Relaxed structures from a DFT study of gaseous TaClBr; name: bromochlorotantalum

They can include metastable forms and fragments. An ion may have rearranged or come apart. Learned potentials proposed many of the starting structures.

The neutral form of TaClBr (1 Br, 1 Cl and 1 Ta atoms, quartet), relaxed in ωB97X-D3(BJ):
3
pbc="F F F"
Ta 0.046 0.013 0.019
Cl 2.204 -0.145 0.777
Br -2.25 0.133 -0.796

The cation of TaClBr (1 Br, 1 Cl and 1 Ta atoms, charge +1, triplet), relaxed in ωB97X-D3(BJ):
3
pbc="F F F"
Ta 0.212 0.645 -0.305
Cl 1.753 -0.463 0.803
Br -1.964 -0.182 -0.497

The anion of TaClBr (1 Br, 1 Cl and 1 Ta atoms, charge -1, triplet), relaxed in ωB97X-D3(BJ):
3
pbc="F F F"
Ta 0.051 0 0.009
Cl 2.263 -0.123 0.757
Br -2.315 0.123 -0.766
